Relaxed surfaces of Pt3Pd2Hg2Bi4 (R-3m)

Miller indices refer to the conventional cell with roughly a = 4.3 Å, c = 46.1 Å. A slab's termination, or an adsorbate's site, needn't be the most stable one. Unless it was free, the lattice is the bulk crystal's, which may come from another functional.

A (0001) slab (4 Bi, 2 Hg, 2 Pd and 3 Pt atoms), relaxed in RPBE:
11
Lattice="4.4356 0 0 -2.2178 3.8414 0 0 0 28.3349" pbc="T T F"
Hg 0 0 7.206
Pd 0 2.561 8.542
Bi 2.218 1.28 9.971
Pt 0 2.561 11.335
Bi 0 0 12.755
Pt 0 2.561 14.167
Bi 2.218 1.28 15.58
Pt 0 2.561 17
Bi 0 0 18.364
Pd 0 2.561 19.792
Hg 2.218 1.28 21.129

A (0001) slab with O added as an adsorbate (12 Bi, 6 Hg, 1 O, 6 Pd and 9 Pt atoms), relaxed in RPBE with the first 24 atoms held:
34
Lattice="0 7.6827 0 -6.6535 3.8414 0 0 0 28.3349" pbc="T T F"
Hg 0 0 5.956
Hg -2.218 3.841 5.956
Hg -4.436 7.683 5.956
Pd -4.436 2.561 7.292
Pd 0 2.561 7.292
Pd -2.218 6.402 7.292
Bi -2.218 1.28 8.721
Bi -4.436 5.122 8.721
Bi 0 5.122 8.721
Pt -4.436 2.561 10.085
Pt 0 2.561 10.085
Pt -2.218 6.402 10.085
Bi 0 0 11.505
Bi -2.218 3.841 11.505
Bi -4.436 7.683 11.505
Pt -4.436 2.561 12.917
Pt 0 2.561 12.917
Pt -2.218 6.402 12.917
Bi -2.218 1.28 14.33
Bi -4.436 5.122 14.33
Bi 0 5.122 14.33
Pt -4.436 2.561 15.75
Pt 0 2.561 15.75
Pt -2.218 6.402 15.75
Bi -2.217 3.842 17.125
Bi -4.434 7.683 17.125
Bi -0.005 7.68 17.273
Pd -4.259 2.459 18.555
Pd 0 2.765 18.555
Pd -2.396 6.3 18.554
O -6.623 3.859 19.567
Hg -4.484 5.094 19.875
Hg -0.004 5.187 19.881
Hg -2.164 8.927 19.881

A (0001) slab with O added as an adsorbate (12 Bi, 6 Hg, 1 O, 6 Pd and 9 Pt atoms), relaxed in RPBE with the first 24 atoms held:
34
Lattice="0 7.6827 0 -6.6535 3.8414 0 0 0 28.3349" pbc="T T F"
Hg 0 0 5.956
Hg -2.218 3.841 5.956
Hg -4.436 7.683 5.956
Pd -4.436 2.561 7.292
Pd 0 2.561 7.292
Pd -2.218 6.402 7.292
Bi -2.218 1.28 8.721
Bi -4.436 5.122 8.721
Bi 0 5.122 8.721
Pt -4.436 2.561 10.085
Pt 0 2.561 10.085
Pt -2.218 6.402 10.085
Bi 0 0 11.505
Bi -2.218 3.841 11.505
Bi -4.436 7.683 11.505
Pt -4.436 2.561 12.917
Pt 0 2.561 12.917
Pt -2.218 6.402 12.917
Bi -2.218 1.28 14.33
Bi -4.436 5.122 14.33
Bi 0 5.122 14.33
Pt -4.436 2.561 15.75
Pt 0 2.561 15.75
Pt -2.218 6.402 15.75
Bi -6.578 3.885 17.222
Bi -2.173 3.855 17.167
Bi -4.402 7.715 17.167
Pd -2.123 6.457 18.524
Pd -0.009 2.649 18.556
Pd -4.364 10.192 18.556
O -5.883 4.286 19.268
Hg -2.226 1.312 19.966
Hg -6.631 8.94 19.966
Hg -3.929 5.414 20.303

A (0001) slab with O added as an adsorbate (12 Bi, 6 Hg, 1 O, 6 Pd and 9 Pt atoms), relaxed in RPBE with the first 24 atoms held:
34
Lattice="0 7.6827 0 -6.6535 3.8414 0 0 0 28.3349" pbc="T T F"
Hg 0 0 5.956
Hg -2.218 3.841 5.956
Hg -4.436 7.683 5.956
Pd -4.436 2.561 7.292
Pd 0 2.561 7.292
Pd -2.218 6.402 7.292
Bi -2.218 1.28 8.721
Bi -4.436 5.122 8.721
Bi 0 5.122 8.721
Pt -4.436 2.561 10.085
Pt 0 2.561 10.085
Pt -2.218 6.402 10.085
Bi 0 0 11.505
Bi -2.218 3.841 11.505
Bi -4.436 7.683 11.505
Pt -4.436 2.561 12.917
Pt 0 2.561 12.917
Pt -2.218 6.402 12.917
Bi -2.218 1.28 14.33
Bi -4.436 5.122 14.33
Bi 0 5.122 14.33
Pt -4.436 2.561 15.75
Pt 0 2.561 15.75
Pt -2.218 6.402 15.75
Bi -2.229 3.822 17.175
Bi -4.425 7.664 17.175
Bi 0 7.676 17.162
Pd 0 2.558 18.467
Pd -2.356 6.286 18.6
Pd -4.297 10.128 18.6
Hg 0 5.268 19.857
Hg -4.465 4.971 19.98
Hg -2.189 8.812 19.98
O 0 1.84 20.408

A (0001) slab with O2H added as an adsorbate (12 Bi, 1 H, 6 Hg, 2 O, 6 Pd and 9 Pt atoms), relaxed in RPBE with the first 24 atoms held:
36
Lattice="0 7.6827 0 -6.6535 3.8414 0 0 0 28.3349" pbc="T T F"
Hg 0 0 5.956
Hg -2.218 3.841 5.956
Hg -4.436 7.683 5.956
Pd -4.436 2.561 7.292
Pd 0 2.561 7.292
Pd -2.218 6.402 7.292
Bi -2.218 1.28 8.721
Bi -4.436 5.122 8.721
Bi 0 5.122 8.721
Pt -4.436 2.561 10.085
Pt 0 2.561 10.085
Pt -2.218 6.402 10.085
Bi 0 0 11.505
Bi -2.218 3.841 11.505
Bi -4.436 7.683 11.505
Pt -4.436 2.561 12.917
Pt 0 2.561 12.917
Pt -2.218 6.402 12.917
Bi -2.218 1.28 14.33
Bi -4.436 5.122 14.33
Bi 0 5.122 14.33
Pt -4.436 2.561 15.75
Pt 0 2.561 15.75
Pt -2.218 6.402 15.75
Bi -6.652 3.872 17.147
Bi -2.186 3.825 17.151
Bi -4.458 7.669 17.154
Pd -0.002 2.545 18.514
Pd -4.458 2.596 18.535
Pd -2.17 6.39 18.536
Hg -2.501 8.808 19.9
Hg -4.059 4.94 20.046
Hg -6.634 9.358 20.061
O -6.286 6.762 20.611
O -0.673 2.464 21.578
H -0.148 1.833 22.108

A (0001) slab (12 Bi, 6 Hg, 6 Pd and 9 Pt atoms), relaxed in RPBE with the first 24 atoms held:
33
Lattice="0 7.6827 0 -6.6535 3.8414 0 0 0 28.3349" pbc="T T F"
Hg 0 0 5.956
Hg -2.218 3.841 5.956
Hg -4.436 7.683 5.956
Pd -4.436 2.561 7.292
Pd 0 2.561 7.292
Pd -2.218 6.402 7.292
Bi -2.218 1.28 8.721
Bi -4.436 5.122 8.721
Bi 0 5.122 8.721
Pt -4.436 2.561 10.085
Pt 0 2.561 10.085
Pt -2.218 6.402 10.085
Bi 0 0 11.505
Bi -2.218 3.841 11.505
Bi -4.436 7.683 11.505
Pt -4.436 2.561 12.917
Pt 0 2.561 12.917
Pt -2.218 6.402 12.917
Bi -2.218 1.28 14.33
Bi -4.436 5.122 14.33
Bi 0 5.122 14.33
Pt -4.436 2.561 15.75
Pt 0 2.561 15.75
Pt -2.218 6.402 15.75
Bi 0.001 0.001 17.128
Bi -2.217 3.841 17.128
Bi -4.435 7.683 17.129
Pd -4.437 2.562 18.543
Pd -6.648 6.405 18.544
Pd -2.215 6.401 18.543
Hg -2.218 1.282 19.861
Hg -4.428 5.119 19.874
Hg -6.652 8.969 19.875
